Relaxed structures: P63/mmc Dy(0001) on P42/mnm RuO2(110)

7 cells of Dy(0001) on 4 of RuO2(110), with [1-100] along [001]; the film is strained by −0.2% and −0.8% in the plane and +0.5% along its normal. The learned potential PET-MAD placed the film on the substrate, for up to three pairs of terminations. DFT then relaxed up to 6 Å on each side of the interface, with the rest of the substrate held and the rest of the film rigid, and the same atoms of each slab alone.

The interface (Dy35O64Ru32), relaxed in r2SCAN+rVV10:
131
Lattice="-6.2205 0 0 -3.1103 -12.639 0 0 0 38.4" pbc="T T F"
O -6.225 -12.634 6.853
O -3.115 -12.634 6.853
O -6.225 -6.315 6.853
O -3.115 -6.315 6.853
Ru -4.668 -6.318 7.945
Ru -1.557 -6.318 7.945
Ru -4.668 0.001 7.945
Ru -1.557 0.001 7.945
O -7.775 -10.678 7.977
O -4.664 -10.678 7.977
O -7.773 -8.276 7.976
O -4.663 -8.276 7.976
O -4.664 -4.359 7.977
O -1.554 -4.359 7.977
O -4.663 -1.957 7.976
O -1.553 -1.957 7.976
Ru -6.218 -9.477 8.121
Ru -3.108 -9.477 8.121
Ru -6.218 -3.157 8.121
Ru -3.108 -3.157 8.121
O -9.329 -12.638 9.235
O -6.219 -12.638 9.235
O -6.219 -6.318 9.235
O -3.109 -6.318 9.235
O -6.222 -9.48 9.991
O -3.111 -9.48 9.991
O -6.222 -3.16 9.991
O -3.111 -3.16 9.991
Ru -9.329 -12.637 11.175
Ru -6.219 -12.637 11.175
O -7.774 -11.418 11.19
O -4.664 -11.418 11.19
Ru -7.776 -9.479 11.205
Ru -4.666 -9.479 11.205
O -7.774 -7.539 11.191
O -4.664 -7.539 11.191
Ru -6.219 -6.317 11.175
Ru -3.109 -6.317 11.175
O -4.664 -5.099 11.19
O -1.554 -5.099 11.19
Ru -4.666 -3.159 11.205
Ru -1.555 -3.159 11.205
O -4.664 -1.219 11.191
O -1.553 -1.219 11.191
O -6.22 -9.479 12.424
O -3.11 -9.479 12.424
O -6.22 -3.16 12.424
O -3.11 -3.16 12.424
O -6.221 -6.319 13.125
O -3.11 -6.319 13.125
O -3.11 0 13.125
O 0 0 13.125
O -7.771 -10.714 14.329
O -4.662 -10.713 14.332
Ru -6.221 -9.484 14.316
Ru -3.104 -9.485 14.316
O -7.775 -8.25 14.333
O -4.664 -8.256 14.344
Ru -6.214 -3.161 14.338
Ru -3.116 -3.161 14.337
Ru -7.775 -12.637 14.397
Ru -4.665 -12.637 14.388
Ru -4.665 -6.337 14.385
Ru -1.556 -6.321 14.374
O -4.663 -4.396 14.359
O -1.553 -4.389 14.362
O -4.666 -1.927 14.353
O -1.556 -1.929 14.361
O -9.325 -12.623 15.593
O -6.225 -12.624 15.598
O -6.227 -6.319 15.573
O -3.105 -6.315 15.576
O -6.225 -9.502 16.236
O -3.096 -9.505 16.236
O -6.196 -3.146 16.281
O -3.13 -3.145 16.28
Ru -7.769 -9.508 17.389
Ru -4.66 -9.421 17.387
Ru -1.555 -3.175 17.415
O -4.657 -7.504 17.525
Ru -4.661 -3.131 17.494
O -4.66 -11.354 17.578
O -7.768 -7.574 17.57
Ru -6.217 -6.292 17.637
Ru -3.095 -6.297 17.644
O -1.547 -5.089 17.581
O -1.547 -1.255 17.593
Ru -6.177 -12.635 17.723
Ru -3.136 -12.635 17.724
O -7.766 -11.402 17.797
O -4.658 -5.071 17.756
O -4.659 -1.194 17.821
O -6.061 -9.302 18.991
O -3.231 -9.332 18.955
O -6.361 -3.216 19.008
O -2.955 -3.22 19.059
Dy -4.665 -7.353 19.731
Dy -4.66 -10.842 19.779
Dy -7.776 -8.294 19.811
Dy -1.561 -4.928 19.797
Dy -1.56 -1.572 19.812
Dy -7.778 -12.28 19.9
Dy -4.685 -3.531 20.25
Dy -5.806 -12.408 22.996
Dy -2.742 -10.493 23.023
Dy -2.774 -6.867 22.966
Dy -5.872 -5.292 23.015
Dy -5.809 -1.513 23.025
Dy -5.862 -8.837 23.06
Dy -2.631 -3.332 23.146
Dy -7.884 -12.375 25.803
Dy -4.774 -10.569 25.803
Dy -7.884 -8.764 25.803
Dy -4.774 -6.958 25.803
Dy -1.664 -5.152 25.803
Dy -4.774 -3.347 25.803
Dy -1.664 -1.541 25.803
Dy -5.802 -12.377 28.675
Dy -2.691 -10.571 28.675
Dy -5.802 -8.766 28.675
Dy -2.691 -6.96 28.675
Dy -5.802 -5.155 28.675
Dy -2.691 -3.349 28.675
Dy -5.802 -1.544 28.675
Dy -7.883 -12.388 31.43
Dy -4.773 -10.583 31.43
Dy -7.883 -8.777 31.43
Dy -4.773 -6.971 31.43
Dy -1.662 -5.166 31.43
Dy -4.773 -3.36 31.43
Dy -1.662 -1.555 31.43

The strained slab of P63/mmc Dy(0001) alone (Dy35), relaxed in r2SCAN+rVV10:
35
Lattice="-6.2205 0 0 -3.1103 -12.639 0 0 0 25.6" pbc="T T F"
Dy -7.783 -12.36 7.254
Dy -4.673 -10.554 7.253
Dy -7.783 -8.75 7.254
Dy -4.673 -6.942 7.253
Dy -1.562 -5.135 7.255
Dy -4.673 -3.332 7.25
Dy -1.563 -1.526 7.253
Dy -5.705 -12.36 9.984
Dy -8.815 -10.556 9.984
Dy -5.705 -8.749 9.983
Dy -2.595 -6.944 9.983
Dy -5.705 -5.138 9.983
Dy -2.595 -3.333 9.984
Dy -5.705 -1.528 9.983
Dy -7.785 -12.357 12.809
Dy -4.675 -10.552 12.809
Dy -7.785 -8.746 12.809
Dy -4.675 -6.941 12.809
Dy -1.565 -5.135 12.809
Dy -4.675 -3.33 12.809
Dy -1.565 -1.524 12.809
Dy -5.702 -12.36 15.681
Dy -8.813 -10.554 15.681
Dy -5.702 -8.748 15.681
Dy -2.592 -6.943 15.681
Dy -5.702 -5.137 15.681
Dy -2.592 -3.332 15.681
Dy -5.702 -1.526 15.681
Dy -7.784 -12.371 18.436
Dy -4.673 -10.565 18.436
Dy -7.784 -8.76 18.436
Dy -4.673 -6.954 18.436
Dy -1.563 -5.149 18.436
Dy -4.673 -3.343 18.436
Dy -1.563 -1.538 18.436
